Relaxed structures from a DFT study of an O vacancy in amorphous In-Ga-Zn oxide (In:Ga:Zn = 4:2:3)

They can include metastable forms and reference structures, such as a clean host or a free molecule. Learned potentials proposed many of the starting structures, and made any amorphous part.

A periodic cell (Ga16In32O95Zn24), relaxed in HSE06:
167
Lattice="12.9054 0 0 0 12.9054 0 0 0 12.9054" pbc="T T T"
Zn 9.184 3.637 0.015
O 11.197 8.935 0.05
O 9.502 1.606 0.103
O 11.134 4.102 0.07
Ga 11.35 5.935 0.066
O 0.224 6.564 0.423
O 8.672 10.577 0.367
O 2.544 4.289 0.604
In 9.046 8.387 0.66
In 6.438 10.437 0.696
In 0.289 8.735 0.788
In 11.333 0.94 0.88
O 6.67 1.047 0.867
O 5.185 6.248 0.946
O 0.533 1.278 1.091
Zn 6.256 2.949 1.147
O 9.964 6.55 1.11
O 7.012 8.408 1.101
O 3.428 1.824 1.339
O 2.311 8.989 1.318
Ga 3.116 0.007 1.405
In 10.675 10.688 1.36
O 4.597 11.837 1.409
Zn 8.371 0.544 1.545
Zn 1.63 2.872 1.531
O 7.987 3.818 1.527
Zn 3.913 5.026 1.889
O 10.008 12.53 2.09
O 12.617 10.25 2.159
In 6.344 7.009 2.469
O 5.227 3.748 2.623
Zn 0.811 6.083 2.562
O 9.658 9.176 2.591
O 6.984 11.204 2.614
O 11.999 5.34 2.735
O 2.703 6.167 2.892
O 11.52 1.732 3.063
Zn 2.472 8.285 3.057
Ga 5.412 12.011 3.064
Zn 4.224 2.108 3.19
Ga 8.456 3.288 3.154
In 10.143 6.244 3.196
O 2.413 12.879 3.171
O 8.561 1.433 3.416
O 1.127 3.09 3.394
O 8.102 6.453 3.44
In 0.593 0.973 3.461
O 0.532 7.842 3.496
O 5.503 0.745 3.85
In 8.136 9.879 3.77
In 11.94 3.633 3.852
Ga 12.876 10.458 3.92
O 9.845 4.157 4.006
O 6.359 8.613 3.959
In 10.242 0.219 4.056
O 4.292 10.968 4.092
O 12.28 12.216 4.218
O 5.442 5.987 4.357
O 7.262 3.387 4.627
Zn 7.067 1.373 4.699
Ga 5.479 4.13 4.694
Zn 3.478 6.313 4.74
Ga 2.894 11.98 4.747
O 3.868 3.151 4.804
O 3.239 8.272 4.84
O 9.079 11.467 4.904
Ga 12.473 7.738 5.041
O 11.82 9.474 5.059
O 1.473 10.745 5.081
O 10.981 6.674 5.159
In 7.247 7.073 5.237
In 4.976 9.406 5.29
O 1.129 1.208 5.523
In 1.902 3.384 5.517
O 12.743 3.905 5.74
O 8.518 8.767 5.727
Zn 8.875 4.022 5.755
O 10.78 0.671 6.019
O 2.486 5.397 6.084
In 10.149 10.065 6.216
O 6.345 10.811 6.308
In 12.62 12.593 6.312
O 3.493 12.676 6.303
Zn 7.846 12.035 6.441
O 8.339 5.723 6.463
In 2.125 9.256 6.5
O 5.803 4.109 6.638
O 0.665 7.721 6.6
O 7.899 1.116 6.651
In 9.992 6.764 7.045
O 6.247 7.591 6.999
O 9.974 3.152 7.061
O 3.972 9.809 7.06
Zn 2.341 1.001 7.277
Ga 9.725 1.368 7.307
Zn 4.73 11.597 7.319
Ga 1.658 6.288 7.441
O 11.553 11.096 7.426
Zn 6.9 2.613 7.529
In 11.894 3.835 7.587
In 7.222 9.379 7.624
O 2.529 2.989 7.66
O 10.588 8.529 7.668
O 8.748 10.866 7.742
Zn 4.322 3.657 7.872
In 6.686 5.695 7.971
O 0.722 12.891 8.033
O 0.561 5.175 8.417
O 1.36 9.898 8.447
O 10.851 5.502 8.537
In 12.277 9.322 8.465
O 2.751 7.142 8.658
O 5.464 2.207 8.812
O 7.756 3.92 8.789
O 10.289 0.602 8.941
Zn 10.161 11.446 8.97
O 3.001 0.578 9.126
O 12.612 2.612 9.082
O 5.44 11.997 9.053
O 5.191 4.934 9.202
O 8.163 6.738 9.175
Zn 12.392 0.724 9.426
In 1.988 11.731 9.386
Ga 4.74 0.684 9.57
In 1.583 3.312 9.577
O 6.678 9.357 9.621
Ga 12.28 6.014 9.759
O 0.003 7.731 9.778
Zn 3.87 6.077 9.944
In 9.229 5.049 9.975
In 2.004 8.543 10.111
O 11.223 10.112 10.124
In 6.499 3.351 10.403
Ga 7.364 7.858 10.45
O 3.234 10.352 10.449
Zn 5.282 10.548 10.425
O 10.175 3.247 10.494
O 2.922 4.427 10.706
O 0.481 12.407 10.676
In 9.535 1.245 10.892
O 7.467 1.495 10.861
O 0.117 4.689 10.97
O 10.874 6.381 11.136
Zn 10.758 8.408 11.066
O 5.985 6.938 11.215
In 8.651 11.015 11.247
O 4.745 1.093 11.389
O 1.792 2.097 11.422
Ga 11.79 3.324 11.39
O 8.763 8.611 11.401
O 2.98 7.157 11.482
Zn 12.396 10.89 11.521
O 7.97 4.616 11.633
O 11.984 1.52 11.666
O 0.995 9.575 11.835
O 6.568 11.61 11.795
Ga 6.38 0.54 12.048
Ga 0.885 0.647 12.145
In 1.729 5.584 12.118
In 3.59 2.788 12.172
O 5.5 3.646 12.291
Zn 6.383 5.464 12.425
Zn 4.688 7.69 12.504
O 4.828 9.594 12.502
In 2.873 10.318 12.651
O 11.627 11.957 12.899
O 2.17 12.279 12.897

A periodic cell (Ga16In32O95Zn24), relaxed in r2SCAN:
167
Lattice="12.9054 0 0 0 12.9054 0 0 0 12.9054" pbc="T T T"
O 11.86 11.992 0.025
O 9.438 1.605 0.107
Ga 11.353 5.867 0.143
O 11.192 8.919 0.053
O 11.14 4.034 0.153
O 0.23 6.537 0.441
O 8.647 10.503 0.357
O 2.557 4.294 0.62
In 9.053 8.36 0.737
In 6.338 10.511 0.7
O 6.607 1.06 0.848
In 0.312 8.702 0.769
In 11.296 0.982 0.863
O 5.202 6.309 0.976
O 0.535 1.278 1.109
Zn 6.251 2.96 1.137
O 9.959 6.52 1.158
O 3.432 1.815 1.345
O 2.376 8.926 1.282
In 10.744 10.711 1.264
Ga 3.088 0 1.383
O 7.026 8.562 1.367
O 4.553 11.789 1.428
Zn 8.31 0.521 1.512
Zn 1.613 2.875 1.503
O 7.968 3.863 1.499
Zn 3.917 5.046 1.884
O 9.967 12.497 2.024
O 12.67 10.227 2.119
O 6.994 11.434 2.51
O 5.247 3.804 2.614
Zn 0.866 6.093 2.572
In 6.322 7.028 2.583
O 9.763 9.207 2.617
O 12.054 5.373 2.736
O 2.745 6.194 2.916
O 11.494 1.731 3.041
Ga 8.468 3.308 3.118
Zn 2.53 8.321 3.065
Ga 5.37 12.065 3.087
Zn 4.215 2.16 3.16
In 10.186 6.264 3.242
O 2.414 12.814 3.152
In 0.587 0.94 3.403
O 8.534 1.444 3.369
O 1.144 3.078 3.375
O 8.142 6.524 3.494
O 0.58 7.889 3.494
In 8.094 9.988 3.474
O 5.48 0.805 3.848
In 11.96 3.634 3.833
Ga 12.891 10.406 3.885
In 10.211 0.215 3.983
O 9.866 4.181 3.96
O 6.511 8.721 4.123
O 12.249 12.165 4.139
O 4.359 10.953 4.158
O 5.479 6.061 4.395
O 7.294 3.447 4.609
Zn 7.059 1.423 4.687
Ga 5.508 4.176 4.675
O 3.899 3.177 4.787
Zn 3.501 6.337 4.775
O 8.948 11.438 4.826
Ga 2.909 11.959 4.752
O 3.272 8.299 4.865
Ga 12.497 7.708 5.024
O 11.818 9.456 5.059
O 1.448 10.764 5.108
O 10.993 6.687 5.194
In 7.409 7.168 5.331
In 5.015 9.38 5.448
O 1.121 1.174 5.473
In 1.922 3.366 5.495
O 12.785 3.94 5.716
Zn 8.909 4.176 5.729
O 10.724 0.505 5.965
O 2.572 5.368 6.116
In 10.131 10.232 6.1
O 8.774 8.623 6.232
In 12.643 12.516 6.237
O 3.518 12.703 6.288
O 6.349 10.796 6.449
In 2.076 9.257 6.546
Zn 7.785 12.076 6.477
O 7.883 1.14 6.598
O 5.817 4.145 6.619
O 8.47 5.827 6.566
O 0.692 7.652 6.572
O 10.021 3.162 6.899
O 6.218 7.696 7.016
Ga 9.741 1.4 7.197
In 10.133 7.101 7.19
O 3.899 9.863 7.153
Zn 2.333 0.995 7.258
O 11.555 10.997 7.413
Zn 4.704 11.635 7.365
Zn 6.91 2.628 7.508
Ga 1.693 6.248 7.45
O 2.537 2.962 7.64
In 11.892 3.862 7.556
In 7.32 9.405 7.748
Zn 4.312 3.682 7.831
O 8.801 10.957 7.761
In 6.712 5.709 7.931
O 0.713 12.871 7.965
O 0.589 5.145 8.427
In 12.066 9.027 8.351
O 1.176 9.811 8.458
O 10.85 5.472 8.583
O 2.761 7.138 8.666
O 10.373 0.757 8.797
O 5.44 2.211 8.769
O 7.769 3.924 8.765
Zn 10.283 11.566 8.938
O 2.977 0.518 9.104
O 12.609 2.613 9.053
O 5.467 11.994 9.087
O 5.197 4.95 9.177
O 8.135 6.781 9.185
Zn 12.367 0.731 9.334
In 1.903 11.668 9.321
Ga 4.715 0.691 9.55
In 1.585 3.267 9.581
Ga 12.28 5.92 9.791
O 6.893 9.478 9.834
O 12.876 7.637 9.876
In 9.23 5.051 9.968
Zn 3.885 6.081 9.963
In 1.926 8.522 10.099
O 11.136 9.913 10.07
In 6.464 3.389 10.38
O 3.196 10.332 10.407
Ga 7.317 7.751 10.522
Zn 5.201 10.589 10.464
O 10.148 3.259 10.57
O 0.395 12.38 10.597
O 2.938 4.403 10.702
O 9.579 12.074 10.689
In 9.535 1.227 10.844
O 7.451 1.548 10.829
O 0.13 4.62 10.995
Zn 10.838 8.275 11.107
O 10.865 6.285 11.207
O 5.871 6.926 11.224
In 8.366 10.58 11.197
O 4.727 1.089 11.371
O 1.75 2.044 11.434
Ga 11.779 3.301 11.437
Zn 12.257 10.868 11.403
O 2.955 7.154 11.488
O 8.752 8.41 11.491
O 7.928 4.67 11.625
O 11.952 1.5 11.681
O 0.948 9.581 11.817
O 6.534 11.635 11.779
Ga 6.395 0.584 12.005
Ga 0.793 0.566 12.133
In 1.722 5.564 12.111
In 3.565 2.755 12.167
O 5.47 3.66 12.3
O 4.824 9.592 12.436
Zn 6.349 5.46 12.473
Zn 4.582 7.69 12.552
In 2.829 10.313 12.611
Zn 9.151 3.611 12.874
O 2.168 12.282 12.852

A periodic cell (Ga16In32O95Zn24), relaxed in HSE06:
167
Lattice="12.9054 0 0 0 12.9054 0 0 0 12.9054" pbc="T T T"
O 11.799 11.966 0.016
O 9.486 1.603 0.09
O 11.131 4.071 0.139
Ga 11.344 5.9 0.126
O 11.179 8.921 0.058
O 0.222 6.553 0.438
O 8.62 10.502 0.358
O 2.549 4.296 0.608
In 9.038 8.37 0.745
In 6.323 10.499 0.712
In 11.327 0.95 0.847
O 6.633 1.066 0.838
In 0.293 8.723 0.765
O 5.222 6.311 0.992
O 0.549 1.268 1.096
Zn 6.253 2.964 1.137
O 9.97 6.548 1.173
O 3.432 1.818 1.342
O 2.338 8.96 1.285
In 10.716 10.706 1.269
Ga 3.081 0.005 1.384
O 7.017 8.549 1.367
O 4.555 11.816 1.433
Zn 8.347 0.563 1.496
Zn 1.627 2.867 1.516
O 7.982 3.839 1.51
Zn 3.92 5.055 1.879
O 9.981 12.507 2.03
O 12.633 10.223 2.129
O 6.969 11.399 2.519
O 5.242 3.797 2.614
Zn 0.849 6.109 2.561
In 6.344 7.02 2.594
O 9.733 9.235 2.607
O 12.052 5.351 2.756
O 2.735 6.196 2.907
O 11.519 1.723 3.044
Ga 8.475 3.305 3.132
Zn 2.51 8.315 3.058
Ga 5.368 12.078 3.082
Zn 4.223 2.161 3.173
In 10.19 6.236 3.244
O 2.408 12.821 3.155
In 0.595 0.943 3.426
O 8.552 1.445 3.378
O 1.15 3.064 3.387
O 8.155 6.528 3.512
O 0.567 7.885 3.493
In 8.087 9.997 3.489
In 11.972 3.621 3.841
O 5.492 0.806 3.854
Ga 12.878 10.413 3.888
In 10.225 0.216 3.979
O 9.876 4.168 3.967
O 6.528 8.714 4.14
O 4.363 10.962 4.147
O 12.261 12.173 4.165
O 5.487 6.055 4.389
O 7.297 3.446 4.612
Zn 7.074 1.427 4.687
Ga 5.513 4.178 4.682
Ga 2.902 11.942 4.741
O 3.896 3.194 4.792
Zn 3.497 6.338 4.763
O 3.289 8.301 4.848
O 8.96 11.428 4.831
Ga 12.494 7.717 5.023
O 11.808 9.457 5.054
O 1.463 10.729 5.071
O 10.994 6.694 5.184
In 7.42 7.168 5.345
In 5.013 9.396 5.418
O 1.106 1.182 5.49
In 1.925 3.372 5.509
O 12.785 3.919 5.721
Zn 8.926 4.182 5.737
O 10.714 0.523 5.956
O 2.558 5.373 6.109
In 10.13 10.216 6.102
O 8.779 8.615 6.241
In 12.614 12.545 6.255
O 3.501 12.68 6.278
In 2.081 9.258 6.526
O 6.349 10.781 6.45
Zn 7.794 12.059 6.485
O 7.886 1.13 6.609
O 5.831 4.138 6.625
O 8.482 5.831 6.574
O 0.712 7.659 6.55
O 10.028 3.16 6.914
O 6.251 7.667 7.038
O 3.902 9.842 7.123
Ga 9.741 1.402 7.204
In 10.149 7.102 7.179
Zn 2.326 0.979 7.257
Ga 1.689 6.257 7.444
O 11.546 10.998 7.396
Zn 4.691 11.617 7.365
Zn 6.904 2.614 7.522
O 2.547 2.958 7.65
In 11.893 3.869 7.556
In 7.314 9.396 7.741
Zn 4.327 3.675 7.841
O 8.797 10.931 7.754
In 6.727 5.697 7.941
O 0.699 12.857 7.97
O 0.583 5.157 8.42
In 12.07 9.041 8.353
O 1.182 9.807 8.443
O 10.849 5.468 8.586
O 2.754 7.133 8.668
O 10.378 0.753 8.799
O 5.441 2.203 8.787
O 7.77 3.912 8.774
Zn 10.264 11.555 8.935
O 12.63 2.624 9.029
O 2.989 0.462 9.079
O 5.46 11.989 9.086
O 5.211 4.95 9.184
O 8.135 6.751 9.212
Zn 12.377 0.751 9.344
In 1.885 11.654 9.321
Ga 4.708 0.681 9.555
In 1.58 3.302 9.569
Ga 12.273 5.934 9.786
O 6.897 9.471 9.824
O 12.884 7.643 9.853
In 9.233 5.031 9.964
Zn 3.876 6.075 9.953
In 1.923 8.515 10.092
O 11.151 9.929 10.059
In 6.474 3.38 10.384
O 3.179 10.318 10.407
Ga 7.325 7.753 10.519
Zn 5.189 10.587 10.46
O 10.156 3.245 10.566
O 0.411 12.392 10.609
O 2.922 4.418 10.7
O 9.516 12.079 10.662
In 9.521 1.223 10.836
O 7.449 1.546 10.844
O 0.122 4.636 10.994
Zn 10.813 8.302 11.108
O 10.864 6.307 11.197
O 5.884 6.939 11.238
In 8.334 10.589 11.211
O 4.727 1.099 11.368
O 1.793 2.054 11.396
Ga 11.774 3.313 11.45
Zn 12.273 10.876 11.405
O 2.942 7.153 11.492
O 8.74 8.431 11.499
O 7.934 4.654 11.618
O 11.998 1.521 11.686
O 0.942 9.576 11.813
O 6.51 11.627 11.794
Ga 6.383 0.577 12.008
Ga 0.841 0.602 12.112
In 1.714 5.57 12.113
In 3.572 2.774 12.163
O 5.472 3.661 12.289
Zn 6.351 5.463 12.46
O 4.8 9.597 12.463
Zn 4.586 7.688 12.552
In 2.809 10.31 12.604
Zn 9.159 3.609 12.879
O 2.173 12.28 12.851
